Relaxed structures: AlAs0.375P0.625/GaP on GaAs0.875P0.125(001)

Each layer is strained to the substrate's lattice, and an alloy is one quasirandom cell.

Bulk AlAs0.375P0.625, strained in its (001) plane (AlAs0.375P0.625), relaxed in r2SCAN+rVV10:
{"group": "Pm", "cell": {"a": 7.954, "b": 7.954, "c": 10.896, "beta": 90.0}, "sites": [["Al", "1a", 0.2438, 0, 0.8103], ["Al", "1a", 0.2497, 0, 0.3126], ["Al", "1a", 0.7504, 0, 0.3061], ["Al", "1a", 0.756, 0, 0.8085], ["Al", "1b", 0.244, 0.5, 0.3168], ["Al", "1b", 0.2496, 0.5, 0.8143], ["Al", "1b", 0.7504, 0.5, 0.8126], ["Al", "1b", 0.7561, 0.5, 0.3102], ["Al", "2c", 0.5007, 0.2504, 0.5703], ["Al", "2c", 0.5056, 0.2561, 0.061], ["Al", "2c", 0.9944, 0.2504, 0.0569], ["Al", "2c", 0.9992, 0.256, 0.5661], ["As", "1a", 0.5016, 0, 0.9351], ["As", "1a", 0.5022, 0, 0.4399], ["As", "1a", 0.9979, 0, 0.4401], ["As", "1b", 0.5021, 0.5, 0.4397], ["As", "2c", 0.2482, 0.252, 0.1848], ["P", "1a", 0.9982, 0, 0.9354], ["P", "1b", 0.5018, 0.5, 0.9349], ["P", "1b", 0.9979, 0.5, 0.4399], ["P", "1b", 0.9983, 0.5, 0.9352], ["P", "2c", 0.2481, 0.2518, 0.69], ["P", "2c", 0.7518, 0.2518, 0.6898], ["P", "2c", 0.7519, 0.2519, 0.1853]]}

A superlattice of the two layers (24 Al, 11 As, 24 Ga and 37 P atoms), relaxed in r2SCAN:
96
Lattice="7.9535 0 0 0 7.9535 0 0 0 32.1386" pbc="T T T"
Al 7.908 0 0.663
Al 4.024 3.988 0.678
Al 7.908 3.977 0.663
Al 4.024 7.942 0.678
As 1.982 3.986 2.032
P 5.973 3.985 2.042
As 1.982 7.945 2.032
P 5.973 7.946 2.042
Al 1.987 1.988 3.424
Al 5.968 1.988 3.357
Al 6.005 5.965 3.388
Al 1.948 5.965 3.456
As 3.993 1.988 4.805
As 7.938 1.988 4.805
As 3.992 5.965 4.799
P 7.937 5.965 4.788
Al 3.982 3.98 6.215
Al 7.947 4.027 6.166
Al 3.982 7.95 6.215
Al 7.947 7.903 6.166
P 1.972 3.992 7.513
P 5.98 3.992 7.51
P 1.972 7.939 7.513
P 5.98 7.939 7.51
Al 1.94 1.988 8.818
Al 6.012 1.988 8.799
Al 5.969 5.965 8.843
Al 1.985 5.965 8.861
As 3.989 1.988 10.176
P 7.94 1.988 10.175
P 3.99 5.965 10.171
P 7.941 5.965 10.173
Al 4.022 4.027 11.54
Al 7.91 3.98 11.494
Al 4.022 7.903 11.54
Al 7.91 7.95 11.494
As 1.973 3.995 12.884
P 5.982 3.994 12.886
As 1.973 7.935 12.884
P 5.982 7.937 12.886
Al 5.968 1.988 14.188
Al 6.022 5.965 14.244
Al 1.987 1.988 14.263
Al 1.93 5.965 14.32
As 3.996 1.988 15.632
As 7.935 1.988 15.636
As 3.994 5.965 15.629
P 7.934 5.965 15.659
Ga 3.986 3.981 17.046
Ga 7.942 4.012 17.022
Ga 3.986 7.949 17.046
Ga 7.942 7.918 17.022
P 1.982 3.984 18.339
P 1.982 7.946 18.339
P 5.97 3.984 18.36
P 5.97 7.947 18.36
Ga 1.981 1.988 19.65
Ga 5.973 1.988 19.663
Ga 1.988 5.965 19.664
Ga 5.966 5.965 19.677
P 0.003 1.988 20.979
P 3.974 1.988 20.965
P 0.003 5.965 20.983
P 3.974 5.965 20.98
Ga 0.001 0.001 22.292
Ga 3.976 0.003 22.287
Ga 0.001 3.976 22.292
Ga 3.976 3.974 22.287
P 1.99 0.001 23.604
P 5.964 0.001 23.604
P 1.99 3.976 23.604
P 5.964 3.976 23.604
Ga 1.989 1.988 24.916
Ga 5.965 1.988 24.92
Ga 1.989 5.965 24.915
Ga 5.965 5.965 24.918
P 0.003 1.988 26.231
P 3.974 1.988 26.232
P 0.003 5.965 26.233
P 3.974 5.965 26.231
Ga 0.004 0.001 27.547
Ga 3.973 0 27.545
Ga 0.004 3.975 27.547
Ga 3.973 3.977 27.545
P 5.964 0.002 28.848
P 5.964 3.975 28.848
P 1.99 0.001 28.871
P 1.99 3.976 28.871
Ga 1.994 1.988 30.194
Ga 5.959 1.988 30.163
Ga 1.988 5.965 30.187
Ga 5.966 5.965 30.152
P 3.994 1.988 31.512
P 7.937 1.988 31.494
P 3.995 5.965 31.494
P 7.936 5.965 31.492
